Relaxed structures from a DFT study of the Σ87 (11 -7 2)[11-2] symmetric tilt grain boundary in bcc W

They can include metastable forms and reference structures, such as a clean host or a free molecule. Learned potentials proposed many of the starting structures, and made any amorphous part.

One form of the boundary (W108), relaxed in r2SCAN:
108
Lattice="7.7624 0 0 -3.8812 8.5328 0 0 0 26.6655" pbc="T T T"
W 6.78 0.212 0.223
W 1.612 1.098 0.452
W 4.201 1.984 0.711
W -0.978 2.867 0.923
W 1.662 3.756 1.159
W 4.204 4.64 1.475
W -0.985 5.535 1.672
W 1.595 6.389 1.923
W 4.161 7.26 2.141
W -0.98 8.178 2.344
W 5.444 0.524 2.653
W 0.279 1.401 2.806
W 2.988 2.277 3.178
W 5.604 3.153 3.314
W 0.461 3.996 3.399
W 2.919 4.939 4.013
W -2.308 5.825 4.129
W 0.16 6.791 4.422
W 1.525 0.04 4.531
W 2.733 7.626 4.478
W -0.415 4.307 5.647
W 4.674 3.359 5.7
W 2.101 2.525 5.756
W -0.367 1.559 6.049
W 4.86 0.673 6.165
W -1.48 8.262 6.779
W 3.663 7.419 6.864
W 1.047 6.544 7
W -1.661 5.668 7.372
W 3.503 4.79 7.525
W 0.96 3.911 7.834
W 6.102 2.994 8.037
W 3.536 2.122 8.255
W 0.956 1.268 8.506
W 6.145 0.373 8.703
W -0.278 8.023 9.019
W -2.918 7.134 9.255
W 2.261 6.251 9.467
W -0.329 5.365 9.726
W 4.839 4.479 9.955
W 2.265 3.603 10.193
W -0.336 2.716 10.431
W 4.845 1.837 10.674
W 2.259 0.957 10.925
W 7.437 0.08 11.15
W 0.979 7.729 11.391
W -1.614 6.843 11.636
W 3.555 5.956 11.875
W 0.962 5.071 12.119
W -1.615 4.186 12.36
W 3.563 3.309 12.586
W 0.977 2.429 12.837
W 6.157 1.551 13.08
W 3.557 0.663 13.318
W -2.898 8.32 13.556
W 2.269 7.434 13.784
W -0.32 6.548 14.044
W 4.859 5.666 14.255
W 2.219 4.777 14.492
W -0.323 3.893 14.808
W 4.866 2.998 15.005
W 2.286 2.144 15.256
W -0.28 1.273 15.473
W 4.861 0.355 15.676
W -1.563 8.009 15.986
W 3.602 7.131 16.139
W 0.893 6.256 16.511
W -1.723 5.38 16.647
W 3.421 4.537 16.732
W 0.962 3.594 17.346
W 6.189 2.708 17.462
W 1.148 0.907 17.81
W 3.721 1.742 17.754
W 2.356 8.493 17.864
W 4.297 4.226 18.98
W -0.792 5.173 19.033
W 1.781 6.008 19.089
W 4.248 6.974 19.381
W -0.979 7.86 19.497
W 5.361 0.27 20.112
W 0.218 1.113 20.196
W 2.834 1.989 20.333
W 5.542 2.865 20.705
W 0.378 3.742 20.858
W 2.921 4.621 21.167
W -2.221 5.539 21.37
W 0.346 6.411 21.588
W 2.925 7.264 21.839
W -2.263 8.159 22.036
W 4.159 0.51 22.351
W 6.8 1.399 22.588
W 1.621 2.282 22.8
W 4.21 3.168 23.059
W -0.958 4.054 23.288
W 1.617 4.93 23.526
W 4.217 5.817 23.763
W -0.963 6.696 24.007
W 1.622 7.575 24.258
W -3.556 8.453 24.483
W 2.902 0.804 24.724
W 5.496 1.69 24.969
W 0.326 2.577 25.207
W 2.92 3.462 25.452
W 5.497 4.347 25.693
W 0.319 5.224 25.919
W 2.904 6.103 26.169
W -2.276 6.982 26.413
W 0.324 7.869 26.651

One form of the boundary (W104), relaxed in r2SCAN:
104
Lattice="7.7624 0 0 -3.8812 8.5328 0 0 0 25.6544" pbc="T T T"
W -2.812 6.313 0.028
W -0.212 7.202 0.265
W 2.363 8.088 0.517
W 1.061 0.441 0.74
W 3.647 1.325 0.986
W 6.236 2.208 1.227
W 1.065 3.09 1.469
W 3.652 3.969 1.71
W -1.518 4.839 1.958
W 1.071 5.731 2.193
W 3.672 6.603 2.407
W -1.475 7.483 2.629
W 1.069 8.393 2.94
W -0.254 0.753 3.139
W 2.315 1.61 3.378
W 4.908 2.519 3.611
W -0.29 3.402 3.89
W 2.305 4.283 4.11
W 5.003 5.072 4.452
W -0.154 5.999 4.642
W 2.471 6.894 4.752
W -2.675 7.715 4.856
W 3.636 0.19 5.36
W 6.067 1.225 5.627
W 0.844 2.027 5.796
W 3.478 2.885 5.863
W 1.396 7.267 7.025
W -3.706 8.201 6.987
W 4.012 5.474 7.075
W -1.221 6.41 7.057
W 1.501 4.554 7.41
W -1.06 3.685 7.532
W 4.22 2.774 8.205
W 1.62 1.926 8.313
W 6.665 1.112 8.588
W 4.066 0.158 8.802
W -2.355 7.791 9.109
W 2.785 6.889 9.298
W 0.19 5.996 9.46
W 5.392 5.136 9.685
W 2.803 4.298 9.928
W 0.228 3.405 10.142
W 5.417 2.521 10.475
W 2.802 1.621 10.721
W 0.219 0.747 10.959
W 1.508 8.379 11.178
W -1.064 7.49 11.432
W 4.101 6.614 11.66
W 1.501 5.732 11.892
W -1.076 4.854 12.121
W 4.1 3.981 12.372
W 1.517 3.103 12.596
W 6.693 2.22 12.855
W 4.093 1.33 13.092
W 1.518 0.445 13.344
W 2.82 8.092 13.568
W 0.234 7.208 13.813
W -2.355 6.324 14.054
W 2.816 5.442 14.296
W 0.229 4.564 14.537
W 5.4 3.694 14.785
W 2.81 2.802 15.02
W 0.209 1.93 15.235
W 5.356 1.05 15.456
W 2.812 0.139 15.768
W 4.136 7.78 15.967
W 1.566 6.923 16.205
W -1.027 6.014 16.439
W 4.171 5.131 16.717
W 1.576 4.249 16.937
W -1.122 3.461 17.279
W 4.035 2.534 17.469
W 1.41 1.639 17.579
W 6.556 0.818 17.683
W 0.246 8.342 18.188
W -2.186 7.308 18.454
W 3.037 6.506 18.624
W 0.403 5.648 18.69
W 7.587 0.332 19.814
W 2.485 1.266 19.852
W 5.102 2.122 19.884
W -0.13 3.058 19.902
W 2.38 3.979 20.237
W 4.941 4.848 20.36
W -0.339 5.759 21.033
W 2.261 6.606 21.14
W -2.784 7.421 21.415
W -0.185 8.374 21.629
W 6.236 0.742 21.936
W 1.097 1.643 22.126
W 3.691 2.537 22.287
W -1.511 3.397 22.512
W 1.078 4.235 22.756
W 3.653 5.128 22.97
W -1.536 6.012 23.302
W 1.079 6.911 23.548
W 3.663 7.785 23.786
W 2.373 0.154 24.005
W 4.945 1.043 24.259
W -0.22 1.919 24.487
W 2.38 2.801 24.72
W 4.958 3.679 24.948
W -0.219 4.552 25.199
W 2.364 5.43 25.423

One form of the boundary (W112), relaxed in r2SCAN:
112
Lattice="7.7624 0 0 -3.8812 8.5328 0 0 0 27.5969" pbc="T T T"
W 6.714 0.213 0.215
W 1.52 1.084 0.453
W 4.122 1.966 0.676
W -1.048 2.866 0.94
W 1.545 3.751 1.145
W 4.182 4.625 1.338
W -1.044 5.519 1.701
W 1.519 6.415 1.914
W 4.087 7.267 2.188
W -1.112 8.121 2.396
W 5.408 0.525 2.57
W 0.176 1.426 2.865
W 2.791 2.296 3.001
W 5.539 3.203 3.423
W 0.379 4.066 3.537
W 3.097 4.89 3.573
W 0.093 6.742 4.474
W 1.365 0.05 4.707
W 4.067 0.958 4.732
W 2.605 7.708 4.672
W -2.669 5.953 5.183
W 2.216 5.139 5.827
W -0.402 4.211 5.939
W 4.773 3.371 6.009
W 2.281 2.444 6.296
W -0.256 1.55 6.417
W 5.021 0.619 6.968
W -1.458 8.299 7.063
W 3.69 7.439 7.221
W 1.023 6.557 7.567
W -1.562 5.681 7.751
W 3.639 4.807 8.031
W 1.017 3.884 8.273
W 6.202 3.003 8.489
W 3.617 2.153 8.728
W 1.041 1.257 8.932
W 6.256 0.374 9.226
W -0.254 8.024 9.474
W -2.832 7.145 9.68
W 2.345 6.258 9.93
W -0.253 5.37 10.17
W 4.929 4.491 10.404
W 2.336 3.608 10.645
W -0.25 2.723 10.89
W 4.929 1.842 11.142
W 2.344 0.968 11.372
W 7.524 0.083 11.618
W 1.05 7.736 11.855
W -1.544 6.854 12.09
W 3.639 5.963 12.332
W 1.052 5.082 12.558
W -1.55 4.2 12.791
W 3.641 3.309 13.065
W 1.058 2.429 13.286
W 6.235 1.553 13.547
W 3.648 0.671 13.784
W -2.832 8.32 14.013
W 2.361 7.448 14.252
W -0.241 6.567 14.474
W 4.93 5.667 14.738
W 2.336 4.781 14.944
W -0.301 3.908 15.137
W 4.925 3.014 15.499
W 2.363 2.118 15.713
W -0.206 1.265 15.987
W 4.993 0.412 16.195
W -1.527 8.008 16.369
W 3.705 7.106 16.663
W 1.09 6.237 16.799
W -1.658 5.33 17.222
W 3.502 4.467 17.335
W 0.784 3.643 17.371
W 3.788 1.79 18.273
W 1.276 0.825 18.471
W -0.186 7.575 18.531
W 2.516 8.483 18.505
W 6.55 2.58 18.982
W 1.665 3.394 19.625
W 4.283 4.321 19.737
W -0.891 5.162 19.807
W 1.601 6.089 20.095
W 4.137 6.983 20.216
W -1.14 7.914 20.766
W 5.34 0.234 20.861
W 0.192 1.094 21.019
W 2.858 1.976 21.366
W 5.443 2.851 21.549
W 0.242 3.726 21.83
W 2.864 4.649 22.071
W -2.321 5.53 22.287
W 0.264 6.38 22.526
W 2.841 7.276 22.731
W -2.375 8.159 23.025
W 4.135 0.509 23.272
W 6.714 1.388 23.479
W 1.536 2.275 23.729
W 4.134 3.163 23.968
W -1.048 4.042 24.203
W 1.545 4.925 24.444
W 4.131 5.81 24.689
W -1.048 6.691 24.941
W 1.538 7.565 25.17
W -3.643 8.45 25.417
W 2.832 0.797 25.654
W 5.426 1.679 25.888
W 0.242 2.569 26.131
W 2.829 3.45 26.356
W 5.431 4.332 26.59
W 0.24 5.223 26.864
W 2.824 6.103 27.085
W -2.354 6.98 27.346
W 0.234 7.862 27.583

One form of the boundary (W210), relaxed in r2SCAN:
210
Lattice="11.6436 8.5328 0 -3.8812 8.5328 0 0 0 25.9164" pbc="T T T"
W -0.36 7.208 0.188
W 7.366 7.2 0.223
W 2.21 8.1 0.472
W 9.944 8.092 0.459
W -2.984 8.977 0.671
W 4.772 8.97 0.7
W -0.391 9.849 0.915
W 7.355 9.843 0.934
W 2.197 10.727 1.18
W 9.948 10.724 1.167
W 0.918 3.091 1.388
W 4.783 11.591 1.416
W 7.352 12.477 1.63
W 3.504 3.967 1.654
W -1.675 4.849 1.839
W 6.047 4.859 1.98
W 0.924 5.744 2.101
W 4.773 14.255 2.135
W 3.522 6.618 2.333
W 7.372 15.155 2.318
W -1.62 7.508 2.518
W 6.124 7.507 2.602
W 0.899 8.399 2.88
W 8.662 8.377 2.916
W 11.24 9.307 3.082
W 3.495 9.199 3.237
W 2.17 1.624 3.349
W 6.031 10.111 3.387
W 8.612 11.026 3.536
W 0.821 10.956 3.561
W -0.384 3.425 3.719
W 3.471 11.84 3.732
W 2.196 4.353 4.002
W 6.04 12.814 4.039
W 8.645 13.705 4.157
W -0.272 6.094 4.566
W 2.33 6.937 4.646
W 7.605 5.969 4.667
W -2.749 7.776 4.739
W 6.275 15.466 4.704
W 5 6.498 4.775
W 7.252 8.69 5.407
W 9.832 9.625 5.545
W 1.763 12.617 5.566
W 0.661 2.132 5.817
W 7.224 11.425 5.848
W 3.212 2.952 5.856
W -1.747 3.851 5.876
W 1.905 9.852 5.936
W 4.527 10.785 5.902
W -0.778 8.91 6.311
W 4.236 8.161 6.612
W 1.549 7.251 7.018
W -3.615 8.145 6.972
W -1.054 6.355 7.107
W 9.273 7.224 7.061
W 6.734 6.381 7.171
W 4.168 5.47 7.356
W 8.092 13.976 7.364
W 1.654 4.561 7.518
W 5.566 13.101 7.509
W 3.015 12.217 7.856
W -0.801 3.637 8.104
W 0.456 11.316 8.153
W 8.231 11.317 8.203
W 5.621 10.434 8.309
W 1.726 1.912 8.36
W 2.998 9.578 8.54
W 10.696 9.574 8.677
W 0.389 8.699 8.83
W 8.095 8.7 8.843
W -2.185 7.812 9.139
W 5.53 7.815 9.058
W 2.965 6.928 9.305
W 6.819 15.427 9.37
W 0.384 6.034 9.572
W 8.114 6.011 9.575
W -2.217 5.179 9.822
W 5.539 5.152 9.796
W 2.972 4.28 10.019
W 6.841 12.803 10.013
W 4.277 11.922 10.245
W 0.428 3.396 10.331
W 1.695 11.044 10.516
W 9.433 11.037 10.567
W 6.829 10.145 10.762
W -0.889 10.168 10.767
W 0.395 0.737 11.024
W 4.26 9.272 10.988
W 1.692 8.4 11.242
W 9.427 8.383 11.245
W -0.886 7.516 11.495
W 6.844 7.502 11.478
W 4.266 6.633 11.719
W 8.143 15.156 11.733
W 1.695 5.753 11.961
W 5.534 14.268 11.974
W -0.902 4.868 12.217
W 2.958 13.389 12.213
W 8.137 12.519 12.427
W 4.286 3.982 12.463
W 1.712 3.1 12.696
W 5.551 11.628 12.661
W -0.901 2.211 12.917
W 2.971 10.751 12.917
W 8.123 9.857 13.146
W 0.397 9.865 13.181
W -2.182 8.974 13.418
W 5.552 8.965 13.43
W 10.746 8.089 13.629
W 2.99 8.095 13.658
W 0.408 7.222 13.892
W 8.154 7.216 13.873
W -2.186 6.341 14.125
W 5.565 6.338 14.138
W 6.844 13.975 14.347
W 2.98 5.474 14.375
W 0.41 4.589 14.588
W 4.259 13.099 14.612
W 9.437 12.217 14.797
W 1.715 12.207 14.938
W 2.989 2.81 15.093
W 6.839 11.322 15.059
W 0.391 1.911 15.276
W 4.241 10.448 15.291
W 9.383 9.558 15.476
W 1.638 9.558 15.56
W 6.863 8.667 15.838
W -0.899 8.688 15.874
W -3.477 7.758 16.04
W 4.268 7.866 16.196
W 1.731 6.954 16.345
W 5.593 15.441 16.307
W -0.85 6.04 16.494
W 6.941 6.109 16.52
W 4.291 5.226 16.691
W 8.147 13.641 16.678
W 1.723 4.252 16.997
W 5.567 12.712 16.96
W -0.883 3.36 17.116
W 8.035 10.972 17.524
W 5.432 10.128 17.604
W 0.157 11.097 17.626
W 1.488 1.599 17.662
W 10.511 9.289 17.697
W 2.762 10.567 17.733
W 0.511 8.376 18.365
W 6 4.449 18.524
W -2.07 7.44 18.503
W 0.538 5.64 18.806
W 9.509 13.214 18.834
W 4.551 14.113 18.815
W 7.101 14.934 18.775
W 3.235 6.28 18.86
W 5.858 7.214 18.894
W 8.541 8.156 19.269
W 3.526 8.904 19.57
W 11.377 8.921 19.93
W -1.51 9.842 20.019
W 6.213 9.814 19.976
W 1.028 10.684 20.13
W 8.817 10.711 20.066
W -0.329 3.089 20.323
W 3.594 11.595 20.315
W 2.197 3.964 20.467
W 6.108 12.504 20.477
W 4.748 4.849 20.814
W 7.306 5.75 21.111
W 8.563 13.429 21.062
W -0.469 5.748 21.161
W 2.141 6.632 21.267
W 6.036 15.153 21.318
W 4.765 7.488 21.498
W -2.933 7.491 21.635
W -0.333 8.365 21.801
W 7.374 8.366 21.788
W 2.232 9.251 22.016
W 9.947 9.254 22.097
W 0.943 1.638 22.328
W 4.798 10.138 22.263
W 7.378 11.032 22.53
W -0.351 11.054 22.533
W 2.223 11.913 22.754
W 9.979 11.887 22.78
W 0.921 4.263 22.971
W 4.79 12.785 22.977
W 3.485 5.143 23.203
W 7.335 13.67 23.289
W -1.67 6.028 23.525
W 6.067 6.022 23.474
W 0.933 6.92 23.72
W 8.652 6.897 23.725
W 3.502 7.793 23.946
W 7.367 16.328 23.983
W -1.665 8.683 24.203
W 6.071 8.666 24.2
W 0.918 9.564 24.436
W 8.648 9.549 24.453
W -0.381 1.909 24.691
W 3.496 10.433 24.677
W 2.228 2.798 24.932
W 6.067 11.312 24.919
W 4.804 3.676 25.171
W 8.664 12.198 25.175
W -0.374 4.546 25.385
W 3.477 13.084 25.421
W 2.211 5.437 25.619
W 6.05 13.966 25.654
W 4.791 6.314 25.876
W 8.664 14.855 25.875

The cleaved cell (W108), relaxed in r2SCAN:
108
Lattice="7.7624 0 0 -3.8812 8.5328 0 0 0 39.6655" pbc="T T F"
W -0.282 4.099 7.016
W 4.947 3.256 7.236
W 2.332 2.401 7.425
W -0.259 1.567 7.628
W 4.905 0.67 7.846
W -1.591 8.335 8.058
W 3.57 7.442 8.308
W 0.945 6.564 8.505
W -1.623 5.671 8.684
W 3.56 4.794 8.93
W 0.977 3.904 9.198
W 6.137 2.999 9.469
W 3.56 2.124 9.695
W 0.971 1.246 9.942
W 6.145 0.35 10.166
W -0.327 8 10.384
W -2.929 7.123 10.623
W 2.24 6.232 10.875
W -0.348 5.358 11.125
W 4.834 4.487 11.358
W 2.262 3.602 11.62
W -0.322 2.716 11.864
W 4.852 1.829 12.104
W 2.267 0.945 12.342
W 7.44 0.063 12.573
W 0.972 7.717 12.799
W -1.614 6.835 13.039
W 3.558 5.951 13.282
W 0.959 5.07 13.532
W -1.619 4.179 13.776
W 3.56 3.306 14.003
W 0.974 2.422 14.251
W 6.151 1.544 14.496
W 3.548 0.657 14.73
W -2.906 8.313 14.967
W 2.26 7.428 15.198
W -0.329 6.541 15.451
W 4.851 5.659 15.661
W 2.213 4.768 15.902
W -0.329 3.887 16.219
W 4.861 2.991 16.419
W 2.281 2.134 16.667
W -0.283 1.265 16.886
W 4.856 0.346 17.089
W -1.567 8 17.397
W 3.594 7.122 17.548
W 0.88 6.245 17.928
W 3.414 4.529 18.141
W -1.732 5.371 18.057
W 0.958 3.589 18.765
W 6.184 2.7 18.878
W 1.136 0.897 19.22
W 3.712 1.739 19.168
W 2.346 8.488 19.271
W 4.281 4.239 20.394
W -0.811 5.177 20.446
W 1.765 6.014 20.5
W 4.236 6.983 20.8
W -0.99 7.871 20.909
W 5.348 0.288 21.518
W 0.2 1.129 21.604
W 2.809 2.001 21.736
W 5.524 2.877 22.119
W 0.363 3.756 22.271
W 2.905 4.634 22.578
W -2.235 5.554 22.782
W 0.329 6.426 22.999
W 2.909 7.282 23.246
W -2.281 8.179 23.448
W 4.142 0.528 23.761
W 6.78 1.418 24.004
W 1.6 2.299 24.215
W 4.187 3.188 24.469
W -0.979 4.073 24.7
W 1.594 4.951 24.935
W 4.197 5.838 25.171
W -0.98 6.717 25.415
W 1.605 7.601 25.663
W -3.573 8.474 25.889
W 2.886 0.832 26.133
W 5.484 1.713 26.384
W 0.312 2.597 26.627
W 2.898 3.48 26.867
W 5.485 4.359 27.093
W 0.311 5.241 27.324
W 2.895 6.125 27.562
W -2.278 7.013 27.802
W 0.305 7.899 28.046
W 6.758 0.252 28.308
W 1.576 1.122 28.541
W 4.165 1.997 28.791
W -1.004 2.888 29.043
W 1.597 3.765 29.282
W 4.188 4.649 29.5
W -0.987 5.544 29.724
W 1.602 6.423 29.971
W 4.18 7.298 30.197
W -0.981 8.204 30.467
W 5.483 0.561 30.735
W 0.301 1.438 30.982
W 2.868 2.331 31.161
W 5.493 3.21 31.358
W 0.331 4.103 31.608
W 2.947 4.97 31.82
W -2.217 5.867 32.038
W 0.374 6.702 32.241
W 2.989 7.556 32.429
W -2.24 8.4 32.65

The cleaved cell (W108), relaxed in r2SCAN:
108
Lattice="7.7624 0 0 -3.8812 8.5328 0 0 0 39.6655" pbc="T T F"
W 3.62 7.364 6.84
W 1.073 6.518 7.056
W -1.54 5.657 7.24
W 3.634 4.83 7.452
W 1.039 3.932 7.67
W 6.194 3.07 7.883
W 3.592 2.169 8.132
W 0.965 1.29 8.328
W 6.16 0.401 8.51
W -0.3 8.053 8.751
W -2.886 7.168 9.022
W 2.271 6.265 9.29
W -0.306 5.391 9.519
W 4.87 4.51 9.763
W 2.28 3.615 9.987
W -0.309 2.734 10.211
W 4.853 1.854 10.448
W 2.258 0.968 10.706
W 7.431 0.091 10.946
W 0.966 7.755 11.175
W -1.602 6.863 11.44
W 3.574 5.978 11.682
W 0.979 5.091 11.921
W -1.595 4.199 12.167
W 3.582 3.327 12.389
W 0.998 2.443 12.63
W 6.176 1.57 12.87
W 3.574 0.684 13.109
W -2.881 8.339 13.354
W 2.282 7.452 13.581
W -0.305 6.566 13.834
W 4.871 5.682 14.048
W 2.228 4.793 14.29
W -0.313 3.911 14.601
W 4.876 3.015 14.801
W 2.296 2.162 15.048
W -0.27 1.292 15.264
W 4.871 0.372 15.468
W -1.553 8.026 15.772
W 3.609 7.148 15.926
W 0.9 6.272 16.309
W -1.707 5.397 16.441
W 3.438 4.553 16.526
W 0.98 3.605 17.143
W 6.211 2.718 17.256
W 1.162 0.92 17.606
W 3.739 1.751 17.555
W 2.376 8.51 17.656
W 4.304 4.233 18.778
W -0.784 5.179 18.829
W 1.791 6.018 18.88
W 4.257 6.98 19.177
W -0.975 7.867 19.295
W 5.366 0.276 19.901
W 0.224 1.118 19.992
W 2.839 1.995 20.122
W 5.548 2.869 20.502
W 0.387 3.746 20.65
W 2.928 4.627 20.958
W -2.209 5.541 21.167
W 0.357 6.412 21.381
W 2.939 7.269 21.627
W -2.249 8.164 21.826
W 4.176 0.511 22.145
W 6.813 1.404 22.383
W 1.633 2.283 22.595
W 4.221 3.172 22.85
W -0.947 4.059 23.081
W 1.629 4.936 23.323
W 4.228 5.823 23.556
W -0.951 6.704 23.799
W 1.632 7.586 24.046
W -3.546 8.457 24.275
W 2.91 0.817 24.522
W 5.508 1.698 24.765
W 0.337 2.58 25.009
W 2.925 3.468 25.251
W 5.511 4.35 25.478
W 0.335 5.231 25.706
W 2.929 6.113 25.966
W -2.247 6.996 26.205
W 0.345 7.873 26.441
W 6.809 0.227 26.679
W 1.635 1.105 26.913
W 4.22 1.988 27.164
W -0.951 2.876 27.394
W 1.633 3.761 27.631
W 4.214 4.644 27.898
W -0.972 5.521 28.126
W 1.632 6.39 28.337
W 4.203 7.298 28.626
W -0.964 8.167 28.853
W 5.507 0.505 29.088
W 0.323 1.419 29.3
W 2.908 2.279 29.569
W 5.499 3.152 29.809
W 0.34 4.08 30.053
W 2.928 4.94 30.3
W -2.271 5.816 30.596
W 0.372 6.709 30.747
W 2.935 7.62 30.945
W -2.22 8.469 31.23
W 4.254 0.801 31.496
W 6.877 1.73 31.618
W 1.687 2.573 31.842
W 4.29 3.399 32.041
W -0.922 4.398 32.277
W -0.925 7.008 32.825
